Relaxed structures from a DFT study of the N vacancy at the threading mixed (a+c) dislocation in GaN (P63mc)

They can include metastable forms and reference structures, such as a clean host or a free molecule. Learned potentials proposed many of the starting structures, and made any amorphous part.

The defect in the dipole's cell (Ga336N335, charge -1), relaxed in r2SCAN:
671
Lattice="19.2073 -19.3712 2.4399 18.9034 19.3712 -3.2153 0 0 10.3674" pbc="T T T"
N 13.819 11.944 -2.022
N 21.727 9.212 -1.763
N 17.009 11.969 -1.791
N 23.358 11.993 -1.775
N 20.204 11.976 -1.718
N 15.694 14.816 -1.68
N 18.823 14.758 -1.597
N 21.967 14.76 -1.603
Ga 28.047 7.446 -1.524
Ga 13.726 10.102 -1.474
Ga 26.46 10.162 -1.373
N 20.655 17.539 -1.391
N 17.489 17.57 -1.383
Ga 15.316 7.268 -1.342
Ga 26.62 4.713 -1.166
Ga 24.92 7.423 -1.214
Ga 16.922 10.102 -1.22
Ga 23.314 10.157 -1.169
Ga 15.394 12.935 -1.225
Ga 24.954 12.916 -1.171
Ga 18.559 7.342 -1.121
Ga 21.765 7.387 -1.084
Ga 20.134 10.127 -1.119
Ga 18.613 12.893 -1.072
Ga 21.8 12.906 -1.059
Ga 23.505 4.652 -0.968
Ga 28.576 2.074 -0.874
Ga 20.331 4.612 -0.923
Ga 17.26 15.688 -0.92
Ga 20.414 15.672 -0.892
Ga 25.427 1.927 -0.765
Ga 22.277 1.872 -0.674
Ga 19.102 18.453 -0.672
Ga 35.327 0.966 -0.613
Ga 32.174 1.232 -0.649
Ga 19.122 1.826 -0.642
N 32.567 4.782 -0.381
N 7.083 4.65 -0.263
Ga 12.842 0.542 -0.123
Ga 34.159 3.767 -0.124
N 10.358 4.581 -0.089
Ga 9.881 0.846 0.044
N 8.867 7.407 -0.041
Ga 3.572 0.924 0.074
Ga 6.734 0.918 0.058
N 10.537 10.213 0.143
N 29.556 4.796 0.241
Ga 16.777 -3.797 0.305
Ga 5.447 3.703 0.279
N 12.126 7.319 0.263
Ga 8.656 3.672 0.35
N 13.736 4.399 0.439
N 27.985 7.471 0.416
Ga 7.214 6.481 0.469
N 13.753 10.133 0.505
N 31.974 -4.646 0.561
Ga 11.929 3.58 0.58
N 15.342 7.264 0.631
N 26.414 10.185 0.571
N 12.202 -4.772 0.725
Ga 31.189 4.069 0.708
Ga 10.43 6.421 0.67
N 24.895 7.42 0.732
N 16.937 10.108 0.747
Ga 15.396 -6.589 0.826
N 26.592 4.693 0.776
N 18.572 7.325 0.842
N 20.13 10.132 0.838
N 23.289 10.168 0.781
N 15.409 12.946 0.756
N 24.908 12.949 0.778
N 10.648 -7.437 0.883
Ga 31.444 -6.366 0.939
N 17.122 4.499 0.933
Ga 29.61 6.599 0.867
N 21.763 7.377 0.87
Ga 12.089 9.204 0.926
N 18.601 12.913 0.891
N 21.77 12.93 0.895
N 20.353 4.582 1.036
N 23.512 4.63 0.983
N 17.204 15.724 1.047
N 33.518 -1.711 1.057
N 28.628 2.008 1.076
Ga 13.678 6.289 1.057
Ga 28.025 9.271 1.053
N 20.365 15.708 1.065
N 7.562 -7.387 1.241
Ga 13.842 -4.06 1.184
N 25.457 1.892 1.191
Ga 13.755 11.988 1.207
Ga 12.279 -6.584 1.332
N 9.233 -4.665 1.273
N 30.281 -0.559 1.286
N 35.353 1.018 1.347
N 32.219 1.312 1.29
N 15.992 1.646 1.347
N 19.146 1.783 1.316
N 22.303 1.841 1.282
Ga 26.507 6.531 1.291
Ga 15.301 9.151 1.251
Ga 24.888 9.248 1.34
N 19.062 18.495 1.283
Ga 33.289 -3.631 1.403
Ga 28.197 3.833 1.361
Ga 16.961 6.391 1.426
Ga 18.527 9.192 1.439
Ga 16.967 11.967 1.423
Ga 10.698 -9.242 1.494
N 6.181 -4.607 1.512
N 24.191 -0.911 1.55
N 27.307 -0.817 1.45
Ga 23.374 6.482 1.505
Ga 21.729 9.224 1.468
Ga 20.181 11.973 1.509
Ga 23.356 11.991 1.459
Ga 15.561 14.775 1.539
N 11.199 -1.983 1.567
N 21.045 -0.959 1.621
Ga 15.576 3.521 1.579
Ga 25.128 3.742 1.635
Ga 20.195 6.449 1.552
Ga 18.758 14.74 1.633
Ga 21.933 14.747 1.63
N 29.289 -3.5 1.711
N 8.064 -1.846 1.697
N 14.749 -1.362 1.698
N 17.878 -1.052 1.705
Ga 18.798 3.653 1.735
Ga 21.988 3.702 1.741
Ga 9.173 -6.504 1.783
N 4.911 -1.827 1.784
Ga 35.15 -0.871 1.783
Ga 32.093 -0.65 1.829
N 12.822 0.574 1.807
N 34.14 3.853 1.812
Ga 17.45 17.535 1.841
Ga 20.62 17.516 1.836
Ga 10.835 -3.821 1.853
N 22.979 -3.706 1.889
N 26.15 -3.664 1.881
Ga 27.117 1.043 1.881
Ga 30.318 1.379 1.922
N 19.843 -3.747 1.992
N 3.601 0.948 2.03
N 6.76 0.946 2.013
N 9.895 0.888 1.996
Ga 20.783 0.915 2.044
Ga 23.942 0.959 1.978
N 23.072 -14.719 2.136
N 24.804 -6.459 2.127
Ga 7.78 -3.705 2.147
Ga 28.984 -1.698 2.123
Ga 17.65 0.836 2.089
Ga 33.825 1.995 2.116
N 19.899 -14.723 2.2
N 23.267 -9.225 2.25
N 21.611 -6.488 2.162
N 16.754 -3.88 2.241
Ga 14.644 0.583 2.247
N 5.473 3.727 2.238
N 21.63 -11.98 2.271
N 24.831 -11.96 2.259
N 20.09 -9.25 2.35
N 26.492 -9.186 2.319
N 28.065 -6.391 2.292
Ga 4.658 -3.688 2.28
Ga 22.681 -1.834 2.324
Ga 25.841 -1.779 2.251
N 8.686 3.707 2.313
N 16.778 -14.665 2.385
N 18.473 -11.973 2.431
N 18.466 -6.539 2.357
Ga 19.529 -1.88 2.411
Ga 12.871 -1.394 2.406
Ga 9.707 -0.998 2.395
N 7.237 6.499 2.429
Ga 16.375 -2.034 2.522
Ga 3.362 -0.918 2.518
Ga 6.529 -0.924 2.47
N 11.957 3.604 2.535
N 31.077 3.783 2.521
Ga 19.608 -18.452 2.551
N 16.937 -9.258 2.613
Ga 24.62 -4.577 2.594
Ga 27.927 -4.447 2.615
N 10.464 6.44 2.637
Ga 21.477 -15.682 2.738
N 15.338 -11.938 2.749
Ga 21.46 -4.621 2.653
Ga 11.559 1.708 2.726
Ga 8.385 1.826 2.742
Ga 5.215 1.858 2.731
Ga 18.334 -15.682 2.846
Ga 23.233 -7.366 2.816
N 15.337 -6.561 2.765
Ga 18.371 -4.684 2.839
Ga 2.046 1.85 2.754
N 29.548 6.544 2.805
Ga 20.063 -12.921 2.944
Ga 23.226 -12.9 2.859
Ga 21.697 -10.152 2.931
Ga 24.88 -10.112 2.908
Ga 20.082 -7.412 2.933
Ga 26.448 -7.3 2.867
N 31.404 -6.38 2.912
Ga 32.679 4.69 2.864
N 12.118 9.207 2.9
N 13.789 -9.241 3.006
N 13.722 -3.777 3.001
Ga 7.101 4.626 2.959
N 13.735 6.302 3.035
N 27.975 9.245 2.994
Ga 18.551 -10.168 3.112
Ga 28.091 -10.097 3.055
Ga 10.36 4.543 3.123
Ga 16.937 -12.895 3.176
N 12.207 -11.896 3.191
Ga 16.965 -7.443 3.226
Ga 29.687 -7.269 3.202
N 26.451 6.49 3.235
Ga 8.853 7.398 3.176
N 15.32 9.169 3.22
N 13.732 12.073 3.169
N 12.216 -6.526 3.272
Ga 15.31 -4.724 3.322
N 28.1 3.747 3.298
N 24.86 9.234 3.286
Ga 15.415 -10.147 3.443
N 10.641 -9.206 3.435
N 33.24 -3.559 3.376
N 16.983 6.379 3.391
N 18.538 9.193 3.4
N 21.722 9.215 3.421
Ga 10.491 10.22 3.362
N 16.977 11.991 3.391
N 23.352 11.995 3.409
N 15.533 3.524 3.525
Ga 29.703 4.744 3.486
N 20.184 6.428 3.508
N 23.34 6.453 3.455
Ga 12.081 7.311 3.472
N 20.19 11.983 3.466
N 15.503 14.835 3.504
Ga 13.833 -12.808 3.589
Ga 31.646 -4.591 3.643
N 25.062 3.692 3.581
N 18.758 14.765 3.591
N 21.944 14.763 3.583
Ga 13.84 -7.448 3.666
N 9.112 -6.461 3.727
N 35.122 -0.828 3.739
N 18.76 3.623 3.693
N 21.938 3.661 3.694
Ga 13.765 4.426 3.671
Ga 28.046 7.447 3.66
Ga 13.69 10.165 3.718
N 10.737 -3.736 3.789
N 32.088 -0.616 3.77
N 27.053 0.997 3.84
Ga 15.304 7.291 3.843
Ga 26.458 10.162 3.811
N 20.643 17.538 3.792
N 17.463 17.569 3.799
Ga 12.269 -10.111 3.864
N 23.877 0.907 3.934
N 30.269 1.313 3.865
Ga 12.351 -4.727 3.972
N 17.601 0.793 4.039
N 20.728 0.866 3.997
Ga 26.621 4.713 4.018
Ga 24.919 7.423 3.97
Ga 16.91 10.116 3.966
Ga 23.311 10.158 4.015
Ga 15.363 12.941 3.99
Ga 24.951 12.916 4.013
Ga 10.713 -7.418 4.127
N 7.711 -3.655 4.093
N 28.916 -1.741 4.104
N 33.828 2.072 4.068
Ga 17.081 4.556 4.146
Ga 18.554 7.349 4.063
Ga 21.763 7.388 4.099
Ga 20.129 10.132 4.066
Ga 18.596 12.896 4.119
Ga 21.792 12.907 4.127
N 4.602 -3.647 4.231
N 25.777 -1.836 4.207
N 14.606 0.553 4.18
Ga 23.505 4.651 4.216
N 22.623 -1.887 4.277
Ga 33.477 -1.753 4.274
N 12.817 -1.322 4.341
Ga 28.584 2.074 4.304
Ga 20.33 4.614 4.26
Ga 17.181 15.695 4.269
Ga 20.383 15.673 4.293
N 19.474 -1.937 4.365
N 6.471 -0.877 4.426
N 9.648 -0.945 4.355
Ga 25.435 1.922 4.417
N 19.636 -18.418 4.507
Ga 7.586 -7.388 4.482
Ga 9.261 -4.691 4.518
N 16.371 -2.114 4.472
N 3.312 -0.876 4.472
Ga 32.176 1.229 4.516
Ga 19.123 1.828 4.541
Ga 22.28 1.871 4.509
Ga 19.09 18.45 4.513
N 21.407 -4.666 4.604
N 24.587 -4.621 4.552
N 27.876 -4.528 4.625
Ga 30.293 -0.56 4.565
Ga 35.327 0.961 4.568
Ga 15.973 1.722 4.569
N 21.498 -15.658 4.692
Ga 6.169 -4.622 4.749
Ga 27.311 -0.788 4.683
N 11.496 1.791 4.683
N 2.001 1.891 4.709
N 5.172 1.899 4.686
N 8.346 1.875 4.699
N 18.344 -15.648 4.795
N 23.237 -12.885 4.814
N 23.207 -7.385 4.773
N 26.441 -7.328 4.835
N 18.291 -4.743 4.783
Ga 11.147 -2.07 4.801
Ga 21.029 -0.92 4.848
Ga 24.182 -0.879 4.776
N 32.572 4.784 4.802
N 20.058 -12.904 4.894
N 21.682 -10.15 4.883
N 24.884 -10.112 4.868
N 20.035 -7.433 4.881
Ga 8.031 -1.879 4.924
Ga 14.723 -1.28 4.936
Ga 17.862 -0.99 4.927
N 7.084 4.653 4.921
N 28.114 -10.099 5.023
Ga 4.879 -1.849 5.013
N 16.911 -12.869 5.118
N 18.516 -10.167 5.057
Ga 22.973 -3.67 5.113
Ga 26.163 -3.62 5.061
Ga 12.843 0.543 5.061
Ga 34.161 3.766 5.059
N 10.358 4.584 5.095
N 8.868 7.415 5.145
N 16.896 -7.473 5.168
N 29.717 -7.278 5.174
Ga 19.837 -3.706 5.224
Ga 9.881 0.847 5.228
Ga 6.735 0.919 5.242
Ga 18.086 -17.513 5.259
N 15.191 -4.815 5.259
Ga 3.572 0.924 5.258
N 10.537 10.237 5.336
Ga 19.951 -14.759 5.434
Ga 23.107 -14.745 5.365
N 15.361 -10.16 5.383
Ga 21.613 -6.459 5.394
Ga 24.791 -6.42 5.355
Ga 29.297 -3.411 5.398
N 29.557 4.798 5.424
N 12.125 7.326 5.446
N 13.772 -12.836 5.528
Ga 21.661 -11.989 5.504
Ga 24.842 -11.965 5.485
Ga 23.275 -9.209 5.478
Ga 26.478 -9.17 5.537
Ga 28.025 -6.349 5.48
N 31.216 -4.346 5.501
Ga 16.779 -3.797 5.488
Ga 5.447 3.705 5.463
Ga 8.656 3.674 5.534
Ga 16.852 -14.719 5.624
Ga 20.118 -9.24 5.586
N 13.765 -7.481 5.606
Ga 18.489 -6.51 5.598
N 13.734 4.403 5.622
N 27.985 7.472 5.6
Ga 18.526 -11.992 5.669
Ga 7.216 6.485 5.653
N 13.746 10.162 5.681
N 12.207 -10.137 5.803
Ga 11.929 3.582 5.763
N 15.338 7.273 5.812
N 26.414 10.185 5.755
Ga 16.986 -9.268 5.854
N 12.201 -4.771 5.909
Ga 31.191 4.075 5.887
Ga 10.43 6.425 5.853
N 24.895 7.421 5.915
N 16.935 10.115 5.93
Ga 15.406 -11.973 5.99
Ga 15.396 -6.588 6.01
N 26.592 4.694 5.959
N 18.571 7.328 6.025
N 20.128 10.134 6.021
N 23.289 10.168 5.965
N 24.908 12.949 5.961
N 15.411 12.962 5.95
N 10.647 -7.437 6.066
Ga 31.276 -6.267 6.09
N 17.12 4.502 6.115
Ga 29.61 6.601 6.051
N 21.762 7.377 6.053
Ga 12.094 9.215 6.108
N 18.6 12.915 6.076
N 21.77 12.93 6.079
Ga 13.847 -9.272 6.25
N 33.483 -1.679 6.229
N 20.352 4.584 6.219
N 23.51 4.631 6.166
Ga 13.678 6.293 6.24
Ga 28.025 9.272 6.237
N 17.189 15.728 6.219
N 20.361 15.708 6.246
N 28.627 2.008 6.257
Ga 12.276 -11.936 6.433
N 7.559 -7.386 6.424
Ga 13.842 -4.06 6.367
N 25.455 1.896 6.373
Ga 15.294 9.165 6.429
Ga 13.722 12.052 6.376
Ga 12.279 -6.584 6.516
N 9.23 -4.665 6.457
N 30.274 -0.572 6.502
N 35.344 1.02 6.529
N 32.205 1.321 6.463
N 15.992 1.646 6.53
N 19.145 1.784 6.499
N 22.301 1.843 6.465
Ga 28.197 3.836 6.542
Ga 26.507 6.532 6.475
Ga 24.888 9.248 6.524
N 19.06 18.495 6.466
Ga 33.136 -3.545 6.615
N 27.27 -0.801 6.626
Ga 16.959 6.395 6.608
Ga 18.525 9.195 6.623
Ga 16.962 11.975 6.614
Ga 23.356 11.991 6.643
Ga 10.697 -9.242 6.678
N 6.172 -4.606 6.697
N 24.179 -0.908 6.729
Ga 20.194 6.45 6.735
Ga 23.374 6.483 6.689
Ga 21.728 9.224 6.652
Ga 20.18 11.974 6.694
Ga 15.512 14.796 6.731
N 11.198 -1.983 6.751
N 21.041 -0.957 6.803
Ga 15.577 3.521 6.764
Ga 25.126 3.745 6.817
Ga 18.746 14.745 6.812
Ga 21.93 14.748 6.812
N 8.061 -1.846 6.881
N 14.749 -1.362 6.882
N 17.877 -1.051 6.888
Ga 18.797 3.655 6.918
Ga 21.987 3.704 6.924
Ga 9.171 -6.504 6.967
Ga 10.833 -3.821 7.037
N 26.129 -3.651 7.028
N 4.905 -1.828 6.968
Ga 35.138 -0.863 6.976
Ga 32.084 -0.613 7.039
N 12.822 0.573 6.99
N 34.137 3.853 6.995
Ga 17.446 17.532 7.024
Ga 20.618 17.516 7.019
N 22.978 -3.702 7.068
Ga 27.111 1.057 7.071
Ga 30.315 1.413 7.122
N 18.043 -17.463 7.215
N 19.843 -3.745 7.174
N 3.597 0.947 7.214
N 6.758 0.945 7.196
N 9.893 0.887 7.179
Ga 20.781 0.917 7.227
Ga 23.937 0.964 7.161
N 23.073 -14.718 7.32
N 21.614 -6.487 7.346
N 24.81 -6.451 7.316
Ga 7.775 -3.706 7.331
Ga 28.909 -1.716 7.25
Ga 17.649 0.837 7.273
Ga 33.817 1.998 7.301
N 19.9 -14.723 7.384
N 24.834 -11.955 7.443
N 23.27 -9.222 7.433
N 28.079 -6.349 7.448
N 16.755 -3.88 7.424
Ga 25.813 -1.761 7.437
Ga 14.644 0.583 7.43
N 5.473 3.726 7.421
N 21.631 -11.979 7.455
N 20.092 -9.249 7.533
N 26.499 -9.174 7.501
N 18.468 -6.539 7.541
Ga 4.646 -3.688 7.464
Ga 22.672 -1.83 7.508
N 8.685 3.705 7.496
N 16.779 -14.666 7.569
N 18.474 -11.973 7.614
Ga 19.526 -1.879 7.594
Ga 12.87 -1.394 7.589
Ga 9.705 -0.999 7.579
N 7.238 6.499 7.613
Ga 19.609 -18.452 7.735
Ga 16.374 -2.034 7.705
Ga 3.355 -0.92 7.702
Ga 6.525 -0.925 7.654
N 11.957 3.601 7.719
N 31.073 3.777 7.699
N 16.938 -9.258 7.796
Ga 21.457 -4.62 7.837
Ga 24.596 -4.574 7.785
Ga 27.727 -4.481 7.835
N 10.463 6.435 7.819
Ga 21.478 -15.681 7.922
N 15.339 -11.937 7.932
N 15.338 -6.561 7.948
Ga 11.558 1.706 7.909
Ga 2.043 1.848 7.938
Ga 8.383 1.825 7.925
Ga 5.213 1.857 7.914
Ga 18.334 -15.683 8.029
Ga 23.228 -12.898 8.043
Ga 23.235 -7.366 8.002
Ga 18.371 -4.684 8.023
Ga 32.675 4.687 8.048
N 29.548 6.542 7.989
Ga 20.063 -12.921 8.128
Ga 21.699 -10.15 8.115
Ga 24.884 -10.106 8.093
Ga 20.084 -7.411 8.117
Ga 26.457 -7.296 8.058
N 31.413 -6.274 8.051
Ga 7.101 4.626 8.142
N 12.126 9.189 8.082
Ga 28.098 -10.086 8.244
N 13.79 -9.241 8.19
N 13.723 -3.777 8.184
N 13.737 6.293 8.219
N 27.976 9.244 8.177
Ga 18.552 -10.167 8.296
Ga 10.358 4.539 8.306
Ga 16.937 -12.895 8.36
N 12.208 -11.896 8.375
Ga 16.966 -7.443 8.41
Ga 29.751 -7.222 8.396
N 26.452 6.49 8.418
Ga 8.856 7.398 8.359
N 15.35 9.126 8.4
N 12.217 -6.526 8.456
Ga 15.311 -4.723 8.505
N 33.196 -3.524 8.548
N 28.099 3.747 8.479
N 24.862 9.233 8.47
Ga 10.506 10.223 8.536
Ga 15.416 -10.147 8.626
N 10.642 -9.206 8.619
N 16.993 6.365 8.573
N 23.341 6.452 8.639
N 18.55 9.182 8.583
N 15.534 3.52 8.71
Ga 29.702 4.741 8.671
N 20.188 6.424 8.692
Ga 12.08 7.3 8.654
Ga 13.835 -12.807 8.773
N 25.059 3.695 8.764
Ga 13.841 -7.448 8.85
N 9.112 -6.461 8.91
N 35.123 -0.819 8.926
N 18.763 3.619 8.877
N 21.938 3.661 8.878
Ga 13.765 4.42 8.854
Ga 12.269 -10.111 9.047
N 10.738 -3.737 8.972
N 32.09 -0.6 8.972
N 27.04 1.008 9.026
Ga 31.457 -4.362 9.125
N 23.87 0.91 9.116
N 30.265 1.321 9.056
Ga 12.351 -4.727 9.155
N 28.859 -1.698 9.196
N 17.6 0.792 9.223
N 20.725 0.866 9.18
Ga 10.714 -7.418 9.311
N 7.711 -3.655 9.276
N 33.825 2.075 9.252
Ga 17.085 4.548 9.331
N 4.601 -3.648 9.414
N 25.754 -1.833 9.391
N 14.605 0.552 9.363
N 19.47 -1.937 9.548
N 22.613 -1.886 9.461
Ga 33.477 -1.753 9.464
N 12.816 -1.323 9.525
N 9.647 -0.946 9.538
N 6.471 -0.878 9.609
N 19.63 -18.421 9.691
Ga 7.586 -7.388 9.665
Ga 9.261 -4.691 9.701
N 24.557 -4.618 9.738
N 16.369 -2.115 9.655
N 3.311 -0.877 9.655
Ga 30.275 -0.571 9.717
N 21.396 -4.668 9.786
N 27.724 -4.549 9.753
Ga 15.972 1.72 9.753
N 21.496 -15.659 9.876
Ga 6.168 -4.622 9.932
Ga 27.289 -0.782 9.868
N 11.496 1.789 9.867
N 2 1.89 9.892
N 5.172 1.898 9.869
N 8.346 1.873 9.882
N 18.342 -15.649 9.979
N 23.237 -12.886 9.998
N 23.209 -7.387 9.956
N 26.455 -7.33 10.02
N 18.287 -4.745 9.967
Ga 11.146 -2.071 9.985
Ga 21.022 -0.919 10.033
Ga 24.169 -0.875 9.965
N 20.057 -12.904 10.077
N 21.683 -10.151 10.066
N 24.887 -10.112 10.051
N 20.035 -7.434 10.065
Ga 29.353 -3.491 10.126
Ga 8.031 -1.88 10.108
Ga 14.722 -1.281 10.12
Ga 17.859 -0.991 10.111
N 18.516 -10.167 10.241
N 28.122 -10.096 10.21
Ga 4.878 -1.85 10.196
N 16.91 -12.87 10.302
Ga 22.955 -3.67 10.303
Ga 26.118 -3.61 10.298
Ga 18.082 -17.513 10.444
N 16.895 -7.474 10.352
N 29.766 -7.252 10.371
N 15.189 -4.816 10.442
Ga 19.831 -3.707 10.409
Ga 23.106 -14.746 10.549
Ga 24.795 -6.42 10.536
Ga 19.95 -14.759 10.618
N 15.36 -10.161 10.567
Ga 21.614 -6.46 10.577
N 13.77 -12.839 10.713
Ga 21.661 -11.989 10.688
Ga 24.842 -11.965 10.668
Ga 23.276 -9.21 10.663
Ga 26.482 -9.172 10.724
Ga 28.041 -6.34 10.687
Ga 16.851 -14.72 10.809
Ga 20.118 -9.241 10.77
N 13.765 -7.482 10.79
Ga 18.489 -6.511 10.781
Ga 18.525 -11.993 10.853
N 12.207 -10.137 10.986
Ga 16.986 -9.269 11.038
Ga 15.405 -11.975 11.174
Ga 13.847 -9.273 11.434
Ga 12.276 -11.936 11.618
N 18.044 -17.461 12.398
